Relaxed point defects in AlGa2N3 (P-4m2)

Each is one defect in a periodic cell, named by the atoms that it adds and removes. Nearby atoms may have rearranged, and its site needn't be the most stable one. Unless it was free, the lattice is the bulk crystal's, which may come from another functional.

Al in place of one N atom (Al33Ga64N95, charge +2), loosely relaxed in r2SCAN:
192
Lattice="6.3042 6.3042 0 -6.3042 6.3042 0 0 0 26.7004" pbc="T T T"
N 0 0 -0.003
N 0.002 3.154 -0.001
N 3.15 3.154 -0.002
N -3.152 6.304 -0.002
N 0 6.305 -0.002
N 3.152 6.305 -0.002
Al 0.001 1.577 1.038
Al -3.152 4.73 1.039
Al 0.001 4.731 1.04
Al 3.151 4.731 1.04
Al -3.153 7.882 1.038
Al 0 7.883 1.038
Al 3.152 7.883 1.038
Al 0.001 11.034 1.039
N -1.574 1.583 2.115
N 1.576 1.579 2.119
N -4.728 4.733 2.119
N -1.575 4.734 2.118
N 1.576 4.738 2.123
N 4.727 4.735 2.118
N -1.578 7.887 2.115
N 1.576 7.889 2.115
Al -1.579 3.158 3.147
Al 1.576 3.158 3.146
Al -1.578 6.314 3.145
Al 4.73 6.313 3.145
Al -1.573 9.462 3.147
Al -4.728 6.308 3.151
Al 1.576 6.32 3.15
Al 1.576 9.462 3.151
N -0.003 0.003 4.222
N -3.151 3.161 4.22
N 0.001 3.161 4.217
N 3.151 3.16 4.216
N -3.149 6.307 4.221
N -0.006 6.331 4.218
N 3.158 6.331 4.218
N -0.001 9.465 4.22
Ga -0.014 1.579 5.32
Ga -3.158 4.73 5.339
Ga -0.017 4.752 5.306
Ga 3.168 4.751 5.305
Ga -3.139 7.884 5.32
Ga 0.004 7.902 5.348
Ga 3.147 7.901 5.348
Ga 0.005 11.034 5.339
N -1.564 1.609 6.515
N -1.567 4.737 6.494
N 4.718 4.737 6.494
N 1.576 4.798 6.452
N -4.728 7.861 6.479
N -1.589 7.913 6.516
N 1.576 7.901 6.516
N 1.576 11.027 6.503
Ga 1.576 3.189 7.397
Ga -1.606 3.185 7.625
Ga -4.729 6.288 7.61
Ga -1.565 6.317 7.58
Ga 1.576 6.336 7.63
Ga 4.716 6.317 7.58
Ga -1.547 9.489 7.624
Ga 1.575 9.467 7.644
N -3.134 6.231 8.735
N -0.019 12.535 8.733
N -3.148 3.17 8.812
N 0.052 3.248 8.782
N 3.099 3.244 8.787
N -0.016 6.375 8.762
N 3.167 6.374 8.761
N -0.006 9.474 8.813
Ga -0.069 1.424 9.851
Al 1.573 3.134 9.91
Ga -0.163 4.913 9.935
Ga 3.316 4.913 9.936
Ga -3.082 7.729 9.851
Ga -0.001 7.914 9.949
Ga 3.154 7.913 9.948
Ga -3.184 4.72 9.97
Ga 0.031 11.026 9.969
N 1.577 4.638 10.968
N -1.531 1.546 11.079
N -1.616 4.727 11.11
N -4.729 4.83 11.13
N -1.622 7.85 11.079
N 1.576 7.861 11.083
N -1.536 11.03 11.111
Ga 1.576 6.246 12.243
Ga -1.556 3.131 12.257
Ga -1.595 6.284 12.296
Ga 4.747 6.285 12.296
Ga -1.595 9.435 12.258
Ga 1.577 9.47 12.259
Ga -4.728 6.399 12.424
Ga 1.578 2.658 12.543
N -0.045 3.123 13.439
N 0.012 6.267 13.352
N 3.14 6.267 13.352
N -3.105 9.427 13.44
N -0.005 9.419 13.355
N 3.159 9.42 13.355
N -3.102 6.247 13.462
N -0.05 12.552 13.461
Ga 0.014 7.85 14.528
Ga 3.139 7.85 14.528
Ga -0.042 1.528 14.607
Ga -3.136 4.661 14.565
Ga 0.001 4.71 14.551
Ga 3.152 4.71 14.552
Ga -3.109 7.832 14.607
Ga -0.015 10.966 14.565
N 1.576 7.856 15.648
N -1.564 4.699 15.675
N 1.576 4.714 15.656
N -4.728 7.856 15.665
N -1.535 7.851 15.68
N 4.688 7.851 15.68
N -1.586 11.003 15.675
N 1.577 10.99 15.656
Ga -1.581 3.129 16.826
Ga 1.576 3.136 16.813
Ga -4.728 6.27 16.811
Ga -1.564 6.273 16.827
Ga 1.577 6.287 16.814
Ga 4.717 6.274 16.826
Ga -1.57 9.432 16.827
Ga 1.576 9.426 16.818
N 0.002 3.133 17.927
N -3.151 6.285 17.923
N 0.009 6.286 17.935
N 3.145 6.286 17.935
N -3.153 9.436 17.927
N 0.005 9.438 17.934
N 3.148 9.438 17.934
N -0.001 12.589 17.924
Ga 0.003 1.558 19.07
Ga -3.153 4.713 19.074
Ga 0.004 4.71 19.074
Ga 3.15 4.71 19.074
Ga -3.154 7.862 19.07
Ga 0.002 7.864 19.077
Ga 3.151 7.864 19.077
Ga 0.002 11.017 19.074
N -1.575 4.714 20.19
N 1.577 4.71 20.195
N -4.728 7.864 20.191
N -1.578 7.865 20.19
N 1.577 7.865 20.197
N 4.731 7.865 20.19
N -1.576 11.018 20.19
N 1.577 11.019 20.194
Ga -1.575 3.139 21.331
Ga 1.577 3.136 21.333
Ga -4.728 6.291 21.333
Ga -1.576 6.291 21.331
Ga 1.576 6.289 21.334
Ga 4.729 6.291 21.331
Ga -1.576 9.443 21.331
Ga 1.577 9.443 21.333
N 0 3.14 22.472
N -3.151 6.293 22.472
N 0 6.293 22.472
N 3.153 6.293 22.472
N -3.151 9.445 22.472
N -0.001 9.446 22.471
N 3.153 9.445 22.471
N 0 12.597 22.472
Al 0 1.566 23.515
Al -3.151 4.718 23.515
Al 0 4.718 23.515
Al 3.153 4.718 23.515
Al -3.151 7.87 23.516
Al 0 7.871 23.515
Al 3.153 7.871 23.515
Al 0 11.022 23.515
N -1.575 4.723 24.577
N 1.576 4.723 24.576
N -4.728 7.875 24.577
N -1.576 7.875 24.578
N 1.576 7.875 24.576
N 4.729 7.875 24.578
N -1.576 11.027 24.577
N 1.576 11.027 24.576
Al -1.575 3.148 25.627
Al 1.576 3.149 25.626
Al -4.728 6.299 25.626
Al -1.576 6.3 25.627
Al 1.576 6.301 25.626
Al 4.728 6.3 25.627
Al -1.577 9.453 25.627
Al 1.576 9.453 25.626
N -3.151 3.153 26.697
N 0 9.458 26.697

Al in place of one N atom (Al33Ga64N95, charge +4), loosely relaxed in r2SCAN:
192
Lattice="6.3042 6.3042 0 -6.3042 6.3042 0 0 0 26.7004" pbc="T T T"
N 0.001 3.145 0
N -3.152 6.297 -0.001
N 0 6.297 -0.001
N 3.152 6.297 -0.001
N -3.153 9.449 0
N 0 9.448 -0.002
N 3.152 9.449 -0.002
N 0 12.601 -0.001
Al 0.001 1.568 1.033
Al -3.152 4.72 1.032
Al 0.001 4.721 1.033
Al 3.152 4.721 1.033
Al -3.153 7.872 1.033
Al 0.001 7.873 1.032
Al 3.152 7.873 1.032
Al 0.001 11.024 1.032
N -1.575 4.721 2.123
N 1.576 4.725 2.127
N -4.728 7.871 2.128
N -1.577 7.874 2.123
N 1.577 7.877 2.123
N 4.73 7.874 2.123
N -1.576 11.025 2.122
N 1.577 11.023 2.123
Al -1.579 3.146 3.138
Al 1.576 3.146 3.137
Al -4.728 6.291 3.141
Al -1.575 6.298 3.136
Al 1.576 6.305 3.141
Al 4.729 6.297 3.136
Al -1.572 9.45 3.139
Al 1.577 9.45 3.144
N 0.002 3.147 4.228
N -3.147 6.289 4.231
N -0.004 6.311 4.23
N 3.157 6.311 4.23
N -3.153 9.452 4.227
N 0 9.451 4.234
N 3.155 9.451 4.234
N -0.004 12.593 4.23
Ga -0.013 1.563 5.302
Ga -3.157 4.717 5.331
Ga -0.01 4.733 5.3
Ga 3.164 4.733 5.3
Ga -3.138 7.868 5.301
Ga 0.007 7.883 5.332
Ga 3.146 7.882 5.332
Ga 0.007 11.021 5.331
N -1.559 1.582 6.521
N -1.559 4.716 6.52
N 4.712 4.715 6.519
N 1.577 4.761 6.486
N -4.727 7.843 6.485
N -1.592 7.889 6.521
N 1.577 7.882 6.523
N 1.577 11.026 6.521
Ga 1.576 3.151 7.403
Ga -1.613 3.15 7.598
Ga -4.727 6.289 7.604
Ga -1.564 6.302 7.572
Ga 1.576 6.316 7.612
Ga 4.718 6.3 7.573
Ga -1.539 9.455 7.599
Ga 1.576 9.454 7.616
N -3.141 3.151 8.803
N -3.144 6.254 8.772
N -0.01 6.346 8.775
N 3.163 6.347 8.774
N -0.01 9.455 8.804
N -0.005 12.557 8.771
N 0.078 3.16 8.866
N 3.075 3.161 8.869
Ga -0.218 1.418 9.884
Ga -3.173 4.699 9.939
Ga -0.172 4.895 9.938
Ga 3.327 4.898 9.94
Ga -2.928 7.726 9.88
Ga 0.033 7.904 9.932
Ga 3.122 7.904 9.933
Ga 0.02 11.003 9.939
Al 1.574 3.097 9.977
N 1.578 4.649 11.017
N -1.622 4.733 11.112
N -1.539 7.863 11.114
N 1.576 7.862 11.084
N 4.693 7.865 11.114
N -1.529 11.037 11.114
N 1.576 11.029 11.082
Ga -1.593 3.15 12.263
Ga -1.573 6.295 12.293
Ga 1.577 6.335 12.28
Ga 4.724 6.296 12.292
Ga 1.577 9.426 12.274
Ga -1.56 9.453 12.263
Ga -4.729 6.116 12.388
Ga 1.576 3.245 12.514
N -0.005 0.008 13.378
N -0.039 3.14 13.4
N -3.149 6.313 13.378
N 0.008 6.279 13.363
N 3.145 6.279 13.365
N -3.113 9.444 13.4
N 0.001 9.444 13.367
N 3.151 9.444 13.368
Ga -0.008 1.559 14.593
Ga -3.153 4.694 14.571
Ga -0.01 4.747 14.593
Ga 3.163 4.747 14.594
Ga -3.144 7.862 14.594
Ga 0.006 7.872 14.556
Ga 3.147 7.872 14.556
Ga 0.001 10.998 14.571
N 1.576 4.717 15.649
N -1.565 7.865 15.649
N 1.576 7.868 15.642
N 4.718 7.866 15.648
N 1.576 11.022 15.645
N -1.585 4.722 15.652
N -4.728 7.873 15.651
N -1.567 11.026 15.653
Ga -1.581 3.138 16.831
Ga 1.576 3.143 16.834
Ga -4.728 6.291 16.83
Ga -1.576 6.297 16.837
Ga 1.576 6.302 16.831
Ga 4.728 6.298 16.837
Ga -1.57 9.442 16.831
Ga 1.576 9.441 16.827
N -0.002 3.146 17.914
N -3.154 6.299 17.918
N 0.002 6.297 17.918
N 3.151 6.297 17.918
N -3.149 9.45 17.915
N 0.003 9.45 17.917
N 3.149 9.45 17.917
N 0.002 12.603 17.918
Ga -0.001 1.571 19.084
Ga -3.153 4.722 19.084
Ga -0.001 4.722 19.084
Ga 3.152 4.722 19.084
Ga -3.152 7.875 19.084
Ga 0.001 7.875 19.084
Ga 3.151 7.875 19.084
Ga 0.001 11.026 19.084
N -1.577 4.719 20.183
N 1.576 4.718 20.182
N -4.728 7.872 20.182
N -1.576 7.872 20.183
N 1.576 7.871 20.184
N 4.728 7.872 20.183
N -1.576 11.023 20.183
N 1.576 11.024 20.184
Ga -1.577 3.143 21.336
Ga 1.576 3.143 21.337
Ga -4.729 6.296 21.336
Ga -1.577 6.295 21.336
Ga 1.576 6.294 21.336
Ga 4.727 6.296 21.336
Ga -1.576 9.447 21.336
Ga 1.576 9.448 21.337
N -0.001 3.142 22.464
N -3.152 6.295 22.463
N 0 6.294 22.463
N 3.151 6.294 22.463
N -3.152 9.446 22.464
N -0.001 9.447 22.464
N 3.152 9.447 22.464
N -0.001 12.599 22.463
Al -0.001 1.566 23.514
Al -3.152 4.719 23.515
Al -0.001 4.718 23.515
Al 3.152 4.718 23.515
Al -3.152 7.87 23.515
Al -0.001 7.87 23.514
Al 3.152 7.87 23.515
Al -0.001 11.023 23.515
N -1.576 4.719 24.574
N 1.576 4.719 24.573
N -4.729 7.871 24.573
N -1.577 7.871 24.574
N 1.576 7.871 24.573
N 4.728 7.871 24.574
N -1.577 11.023 24.574
N 1.576 11.024 24.573
Al -1.576 3.144 25.623
Al 1.576 3.143 25.623
Al -4.728 6.296 25.622
Al -1.576 6.295 25.623
Al 1.576 6.295 25.623
Al 4.728 6.295 25.623
Al -1.577 9.448 25.623
Al 1.576 9.448 25.622

Al in place of one N atom (Al33Ga64N95, charge -2), loosely relaxed in r2SCAN:
192
Lattice="6.3042 6.3042 0 -6.3042 6.3042 0 0 0 26.7004" pbc="T T T"
Al 0.013 1.576 1.056
Al -3.139 4.729 1.058
Al 0.013 4.728 1.058
Al 3.166 4.728 1.058
Al -3.139 7.88 1.057
Al 0.012 7.88 1.056
Al 3.166 7.88 1.057
Al 0.013 11.033 1.058
N -1.559 1.576 2.099
N -4.713 4.73 2.099
N -1.56 4.728 2.102
N 1.591 4.727 2.099
N -4.713 7.88 2.097
N -1.561 7.88 2.099
N 1.591 7.88 2.096
N -1.56 11.033 2.102
Al -1.551 3.151 3.174
Al 1.601 3.15 3.171
Al -4.704 6.307 3.171
Al -1.553 6.305 3.174
Al 1.599 6.305 3.168
Al 4.753 6.306 3.174
Al -1.553 9.456 3.174
Al 1.599 9.456 3.168
N -3.129 3.149 4.188
N 0.03 3.151 4.194
N -6.275 6.306 4.194
N -3.127 6.307 4.194
N 0.027 6.306 4.192
N 3.175 6.308 4.189
N -3.127 9.454 4.194
N 0.027 9.455 4.192
Ga 0.041 1.576 5.366
Ga -3.113 4.726 5.355
Ga 0.041 4.729 5.361
Ga 3.192 4.732 5.355
Ga -3.111 7.88 5.37
Ga 0.039 7.881 5.361
Ga 3.181 7.881 5.36
Ga 0.041 11.032 5.361
N -1.543 1.577 6.461
N -4.68 4.706 6.467
N -1.537 4.725 6.454
N 1.624 4.751 6.467
N -4.685 7.881 6.477
N -1.526 7.881 6.474
N 1.612 7.881 6.483
N -1.536 11.036 6.454
Ga -1.528 3.148 7.621
Ga 1.648 3.171 7.628
Ga -4.657 6.286 7.628
Ga -1.509 6.297 7.63
Ga 1.627 6.311 7.65
Ga 4.777 6.309 7.62
Ga -1.509 9.465 7.629
Ga 1.627 9.45 7.65
N 0.039 3.198 8.689
N -3.067 6.269 8.712
N -3.066 9.493 8.711
N 0.039 12.563 8.689
N -3.087 3.118 8.762
N 0.054 6.299 8.764
N 3.218 6.34 8.762
N 0.054 9.462 8.764
Ga 0.471 1.577 9.811
Ga -3.102 4.719 9.869
Ga 0.051 4.694 9.925
Ga 3.202 4.739 9.868
Ga 0.056 7.88 9.908
Ga 0.051 11.067 9.925
Ga -3.242 7.881 9.995
Ga 3.225 7.881 9.966
N 1.643 4.839 11.015
N -1.478 7.88 11.049
N 1.643 10.923 11.016
N -1.555 4.732 11.06
N 1.611 7.88 11.079
N -1.554 11.029 11.059
N 4.659 7.881 11.284
Ga 1.893 3.059 11.856
Ga -4.414 6.398 11.861
Al 0.091 1.579 12.189
Ga -1.559 6.326 12.186
Ga 1.533 6.314 12.21
Ga -1.559 9.435 12.186
Ga 1.532 9.446 12.21
Ga -1.788 3.268 12.271
Ga 4.519 6.189 12.271
N -3.095 6.262 13.391
N -0.018 6.282 13.38
N 3.023 6.291 13.45
N -3.095 9.499 13.391
N -0.019 9.479 13.38
N 3.022 9.47 13.45
N -0.232 3.05 13.465
N 6.077 6.406 13.462
Ga -3.218 7.88 14.431
Ga -0.051 4.68 14.48
Ga 3.106 4.705 14.534
Ga -3.198 4.751 14.535
Ga -0.059 7.88 14.49
Ga 3.075 7.88 14.536
Ga -0.05 11.08 14.481
Ga -0.133 1.575 14.732
N -1.636 7.88 15.646
N 1.543 1.576 15.683
N -1.612 4.721 15.689
N 1.515 4.707 15.667
N 4.692 4.735 15.689
N 1.496 7.88 15.679
N 1.515 11.054 15.667
N 4.583 7.88 15.783
Ga -1.639 3.179 16.832
Ga 1.545 3.152 16.799
Ga -4.759 6.304 16.799
Ga -1.614 6.314 16.769
Ga 1.517 6.293 16.776
Ga 4.665 6.277 16.833
Ga -1.614 9.447 16.769
Ga 1.517 9.467 16.776
N 3.122 3.149 17.944
N -3.182 6.307 17.944
N -0.045 6.306 17.943
N -0.045 9.455 17.943
N -0.035 3.151 17.952
N 3.082 6.291 17.959
N 6.269 6.305 17.953
N 3.082 9.469 17.958
Ga -0.025 1.576 19.065
Ga -3.185 4.738 19.067
Ga -0.027 4.733 19.06
Ga 3.12 4.718 19.067
Ga -3.176 7.88 19.06
Ga -0.028 7.88 19.057
Ga 3.112 7.88 19.058
Ga -0.027 11.028 19.061
N 1.554 1.576 20.211
N -1.602 4.729 20.209
N 1.547 4.725 20.214
N 4.702 4.727 20.209
N -1.6 7.88 20.209
N 1.545 7.88 20.212
N 4.697 7.88 20.204
N 1.547 11.035 20.214
Ga -1.592 3.151 21.33
Ga 1.56 3.15 21.335
Ga -4.744 6.306 21.335
Ga -1.59 6.305 21.333
Ga 1.561 6.304 21.333
Ga 4.713 6.305 21.33
Ga -1.59 9.455 21.333
Ga 1.561 9.457 21.333
N -0.015 3.15 22.485
N 3.14 3.152 22.486
N -3.164 6.304 22.486
N -0.013 6.304 22.486
N 3.14 6.304 22.484
N 6.289 6.306 22.485
N -0.013 9.457 22.486
N 3.14 9.456 22.485
Al -0.007 1.576 23.525
Al -3.158 4.728 23.524
Al -0.006 4.727 23.524
Al 3.147 4.728 23.524
Al -3.157 7.88 23.525
Al -0.006 7.88 23.525
Al 3.146 7.88 23.524
Al -0.006 11.033 23.524
N 1.572 1.576 24.581
N -1.58 4.728 24.58
N 1.572 4.728 24.58
N 4.724 4.729 24.58
N -1.579 7.88 24.581
N 1.573 7.88 24.581
N 4.724 7.88 24.581
N 1.572 11.032 24.58
Al -1.573 3.153 25.64
Al 1.58 3.152 25.64
Al -4.724 6.304 25.64
Al -1.572 6.304 25.64
Al 1.58 6.304 25.641
Al 4.732 6.304 25.64
Al -1.572 9.457 25.64
Al 1.58 9.457 25.641
N -3.146 3.153 26.691
N 0.006 3.153 26.69
N -6.298 6.304 26.69
N -3.146 6.304 26.69
N 0.006 6.304 26.69
N 3.158 6.304 26.691
N -3.146 9.457 26.69
N 0.005 9.457 26.69

Al in place of one N atom (Al33Ga64N95, charge +3, atomic moments summing to 0.6 μB), loosely relaxed in r2SCAN:
192
Lattice="6.3042 6.3042 0 -6.3042 6.3042 0 0 0 26.7004" pbc="T T T"
N 0.002 3.149 -0.001
N -3.152 6.301 -0.001
N 0.001 6.301 -0.001
N 3.152 6.301 -0.001
N -3.153 9.453 -0.001
N 0 12.605 -0.001
Al 0.001 1.573 1.04
Al -3.152 4.724 1.039
Al 0.001 4.726 1.04
Al 3.152 4.726 1.04
Al -3.153 7.877 1.04
Al 0.001 7.878 1.04
Al 3.152 7.878 1.039
Al 0.001 11.028 1.039
N -1.575 1.576 2.122
N -1.575 4.727 2.123
N 1.576 4.73 2.128
N 4.728 4.727 2.123
N -4.728 7.876 2.127
N -1.577 7.88 2.123
N 1.576 7.883 2.124
N 1.576 11.028 2.123
Al 1.576 3.151 3.149
Al -1.577 6.304 3.146
Al 4.73 6.304 3.146
Al -1.579 3.152 3.151
Al -4.728 6.297 3.152
Al 1.576 6.311 3.152
Al -1.572 9.456 3.151
Al 1.576 9.457 3.156
N -3.151 3.155 4.237
N 0.001 3.152 4.228
N 3.152 3.152 4.228
N -3.148 6.293 4.23
N -0.005 6.318 4.228
N 3.158 6.318 4.228
N 0 9.46 4.237
N -0.003 12.598 4.23
Ga -0.009 1.566 5.317
Ga -0.015 4.74 5.312
Ga 3.168 4.74 5.312
Ga -3.142 7.87 5.317
Ga 0.002 7.889 5.346
Ga 3.151 7.889 5.346
Ga -3.156 4.725 5.352
Ga 0.006 11.03 5.351
N -1.559 1.585 6.52
N -4.727 4.739 6.532
N -1.561 4.722 6.523
N 4.715 4.723 6.522
N 1.576 4.77 6.47
N -4.728 7.848 6.488
N -1.591 7.889 6.52
N 1.577 7.888 6.52
Ga 1.577 3.165 7.414
Ga -1.587 3.15 7.617
Ga -4.728 6.306 7.644
Ga -1.573 6.309 7.596
Ga 1.577 6.315 7.612
Ga 4.726 6.309 7.596
Ga -1.563 9.455 7.615
Ga 1.577 9.462 7.621
N -3.141 3.154 8.796
N 0.081 3.172 8.83
N 3.074 3.175 8.826
N -3.132 6.274 8.793
N -0.002 6.341 8.771
N 3.155 6.343 8.771
N -0.01 9.457 8.796
N -0.019 12.578 8.793
Ga -3.165 4.704 9.934
Ga -0.154 4.867 9.921
Ga 3.308 4.868 9.92
Ga 0.044 7.9 9.923
Ga 3.109 7.9 9.923
Ga 0.014 11.007 9.933
Ga -0.193 1.41 10.013
Al 1.579 3.02 9.976
Ga -2.956 7.718 10.008
N 1.577 4.618 11.008
N -1.611 4.723 11.107
N -1.458 7.85 11.128
N 4.61 7.85 11.129
N 1.576 7.852 11.083
N -1.541 11.027 11.107
N 1.576 11.025 11.076
Ga -1.599 3.134 12.25
Ga -1.554 9.438 12.249
Ga -4.731 6.156 12.34
Ga -1.556 6.285 12.284
Ga 1.576 6.308 12.257
Ga 4.707 6.285 12.285
Ga 1.576 9.421 12.258
Ga 1.576 3.188 12.476
N -0.039 3.132 13.398
N -3.149 6.309 13.368
N 0.018 6.266 13.371
N 3.133 6.266 13.371
N 6.298 6.308 13.37
N -3.114 9.435 13.398
N 0.006 9.443 13.37
N 3.146 9.443 13.37
Ga 0.009 7.865 14.54
Ga 3.142 7.865 14.54
Ga -0.011 1.554 14.578
Ga -3.156 4.696 14.551
Ga -0.006 4.732 14.578
Ga 3.157 4.731 14.578
Ga -3.141 7.858 14.577
Ga 0.003 10.999 14.552
N -1.585 4.719 15.647
N -4.728 7.868 15.648
N -1.563 7.862 15.646
N 1.576 7.867 15.644
N 4.714 7.863 15.646
N -1.568 11.023 15.647
N 1.576 11.024 15.643
N 1.576 4.71 15.654
Ga -1.583 3.138 16.817
Ga 1.576 3.138 16.824
Ga -4.728 6.29 16.82
Ga -1.575 6.293 16.823
Ga 1.576 6.297 16.819
Ga 4.727 6.293 16.823
Ga -1.57 9.442 16.817
Ga 1.576 9.443 16.813
N -0.004 3.142 17.913
N -3.152 6.296 17.916
N 0.001 6.294 17.917
N 3.151 6.294 17.917
N -3.148 9.446 17.913
N 0.003 9.448 17.915
N 3.149 9.448 17.916
N 0 12.601 17.916
Ga -0.001 1.568 19.076
Ga -3.153 4.72 19.075
Ga -0.001 4.719 19.075
Ga 3.153 4.719 19.075
Ga -3.151 7.872 19.076
Ga 0.001 7.872 19.075
Ga 3.151 7.872 19.076
Ga 0.001 11.024 19.075
N -1.576 4.719 20.182
N 1.576 4.718 20.181
N -4.728 7.873 20.181
N -1.575 7.872 20.182
N 1.576 7.872 20.183
N 4.727 7.872 20.182
N -1.576 11.023 20.182
N 1.576 11.024 20.182
Ga -1.577 3.144 21.332
Ga 1.576 3.144 21.332
Ga -4.728 6.296 21.331
Ga -1.576 6.296 21.331
Ga 1.576 6.295 21.331
Ga 4.728 6.296 21.331
Ga -1.576 9.448 21.332
Ga 1.576 9.448 21.332
N 0 3.144 22.463
N -3.152 6.297 22.462
N 0 6.296 22.462
N 3.152 6.296 22.463
N -3.152 9.448 22.463
N 0 9.449 22.463
N 3.152 9.449 22.464
N 0 12.601 22.462
Al 0 1.568 23.514
Al -3.152 4.721 23.514
Al 0 4.721 23.514
Al 3.152 4.721 23.514
Al -3.152 7.872 23.514
Al 0 7.873 23.514
Al 3.152 7.872 23.514
Al 0 11.025 23.514
N -1.576 4.723 24.573
N 1.576 4.723 24.572
N -4.728 7.875 24.572
N -1.576 7.874 24.573
N 1.576 7.874 24.572
N 4.728 7.874 24.573
N -1.576 11.027 24.573
N 1.576 11.027 24.572
Al -1.575 3.147 25.626
Al 1.576 3.147 25.626
Al -4.728 6.299 25.626
Al -1.576 6.299 25.627
Al 1.576 6.299 25.626
Al 4.728 6.299 25.627
Al -1.576 9.451 25.626
Al 1.576 9.451 25.625
N 0 9.453 26.698
N 3.152 9.453 26.698

Al in place of one N atom (Al33Ga64N95, charge +1, atomic moments summing to 0.7 μB), loosely relaxed in r2SCAN:
192
Lattice="6.3042 6.3042 0 -6.3042 6.3042 0 0 0 26.7004" pbc="T T T"
Al 0.002 1.584 1.043
Al -3.153 4.735 1.044
Al 0.001 4.736 1.046
Al 3.152 4.736 1.046
Al -3.153 7.888 1.043
Al 0 7.889 1.043
Al 3.152 7.889 1.043
Al 0.001 11.039 1.044
N -1.574 1.592 2.111
N 1.576 1.588 2.116
N -4.728 4.74 2.115
N -1.576 4.741 2.115
N 1.576 4.744 2.121
N 4.728 4.741 2.115
N -1.578 7.896 2.111
N 1.576 7.897 2.112
Al -1.58 3.166 3.157
Al 1.576 3.166 3.157
Al -4.728 6.316 3.157
Al -1.581 6.322 3.151
Al 1.576 6.328 3.157
Al 4.733 6.322 3.151
Al -1.572 9.47 3.157
Al 1.576 9.471 3.16
N -0.001 0.014 4.217
N -3.153 3.173 4.221
N -0.001 3.17 4.216
N 3.153 3.17 4.216
N -3.151 6.318 4.217
N -0.008 6.343 4.208
N 3.161 6.343 4.208
N 0.001 9.477 4.221
Ga -0.012 1.587 5.335
Ga -0.026 4.767 5.313
Ga 3.178 4.767 5.313
Ga -3.14 7.892 5.335
Ga -3.163 4.746 5.355
Ga 0.001 7.91 5.357
Ga 3.151 7.91 5.357
Ga 0.011 11.05 5.356
N 1.576 4.822 6.423
N -1.566 1.613 6.513
N -4.728 4.753 6.519
N -1.576 4.752 6.493
N 4.727 4.752 6.493
N -4.728 7.876 6.48
N -1.586 7.918 6.513
N 1.576 7.916 6.51
Ga 1.576 3.222 7.397
Ga -1.586 3.191 7.635
Ga -1.575 6.328 7.604
Ga 1.576 6.343 7.625
Ga 4.726 6.328 7.604
Ga -1.566 9.495 7.635
Ga 1.576 9.483 7.647
Ga -4.728 6.323 7.659
N 0.061 3.28 8.735
N 3.091 3.28 8.736
N -3.147 3.177 8.807
N -3.125 6.266 8.772
N -0.007 6.38 8.756
N 3.159 6.379 8.756
N -0.005 9.481 8.807
N -0.027 12.57 8.771
Al 1.575 3.069 9.908
Ga -0.143 4.894 9.918
Ga 3.295 4.893 9.918
Ga 0.023 7.914 9.944
Ga 3.129 7.914 9.944
Ga -0.081 1.431 9.99
Ga -3.177 4.729 9.97
Ga -3.071 7.736 9.99
Ga 0.024 11.033 9.97
N 1.576 4.614 10.961
N -1.602 4.718 11.106
N -4.728 4.812 11.131
N -1.519 7.835 11.107
N 4.671 7.835 11.107
N 1.576 7.855 11.091
N -1.55 11.022 11.106
Ga -1.563 3.119 12.249
Ga 1.576 6.224 12.224
Ga -1.588 9.423 12.249
Ga -1.574 6.271 12.295
Ga 4.726 6.271 12.295
Ga 1.576 9.462 12.258
Ga -4.728 6.401 12.402
Ga 1.577 2.607 12.485
N -0.039 3.104 13.425
N 0.026 6.247 13.365
N 3.126 6.247 13.365
N -3.112 9.408 13.426
N -0.003 9.413 13.367
N 3.155 9.413 13.367
N -3.092 6.228 13.46
N -0.059 12.532 13.46
Ga 0.007 4.686 14.537
Ga 3.145 4.686 14.537
Ga 0.017 7.836 14.517
Ga 3.136 7.836 14.517
Ga -0.041 1.515 14.583
Ga -3.135 4.653 14.558
Ga -3.111 7.819 14.583
Ga -0.017 10.957 14.558
N -1.559 4.686 15.676
N 1.576 4.698 15.661
N -4.728 7.845 15.661
N -1.536 7.84 15.677
N 1.576 7.845 15.652
N 4.689 7.84 15.677
N -1.592 10.99 15.676
N 1.576 10.983 15.66
Ga -1.579 3.117 16.815
Ga 1.577 3.123 16.803
Ga -4.728 6.263 16.798
Ga -1.563 6.264 16.813
Ga 1.577 6.275 16.803
Ga 4.716 6.264 16.813
Ga -1.572 9.421 16.815
Ga 1.577 9.417 16.807
N 0.002 3.123 17.928
N -3.151 6.278 17.922
N 0.008 6.279 17.934
N 3.145 6.279 17.934
N -3.154 9.427 17.928
N 0.004 9.43 17.933
N 3.149 9.43 17.933
N -0.001 12.582 17.922
Ga 0.002 1.55 19.062
Ga -3.153 4.706 19.064
Ga 0.003 4.703 19.065
Ga 3.15 4.703 19.065
Ga -3.154 7.854 19.062
Ga 0.002 7.857 19.068
Ga 3.151 7.857 19.068
Ga 0.002 11.01 19.064
N -1.575 4.711 20.188
N 1.576 4.709 20.193
N -4.728 7.861 20.191
N -1.577 7.863 20.189
N 1.577 7.863 20.195
N 4.73 7.863 20.189
N -1.576 11.016 20.189
N 1.576 11.017 20.191
Ga -1.576 3.137 21.325
Ga 1.576 3.135 21.328
Ga -4.728 6.289 21.328
Ga -1.576 6.289 21.326
Ga 1.576 6.288 21.328
Ga 4.728 6.289 21.326
Ga -1.576 9.441 21.325
Ga 1.576 9.442 21.327
N 0 3.141 22.47
N -3.151 6.294 22.47
N -0.001 6.294 22.47
N 3.153 6.294 22.47
N -3.151 9.446 22.47
N -0.001 9.447 22.47
N 3.153 9.446 22.47
N 0 12.598 22.47
Al 0 1.567 23.514
Al -3.151 4.719 23.514
Al 0 4.719 23.513
Al 3.152 4.719 23.514
Al -3.151 7.871 23.514
Al 0 7.872 23.514
Al 3.153 7.872 23.514
Al 0 11.024 23.514
N -1.575 4.726 24.576
N 1.576 4.726 24.574
N -4.728 7.878 24.575
N -1.576 7.878 24.576
N 1.576 7.878 24.575
N 4.728 7.878 24.576
N -1.576 11.03 24.576
N 1.576 11.03 24.575
Al -1.575 3.152 25.629
Al 1.576 3.152 25.628
Al -4.728 6.303 25.628
Al -1.576 6.303 25.629
Al 1.576 6.303 25.628
Al 4.728 6.303 25.629
Al -1.577 9.456 25.629
Al 1.576 9.456 25.628
N 0.001 0.006 26.696
N -3.152 3.158 26.695
N 0.002 3.159 26.696
N 3.151 3.159 26.696
N -3.152 6.31 26.696
N 0.001 6.31 26.697
N 3.152 6.31 26.697
N 0 9.463 26.695
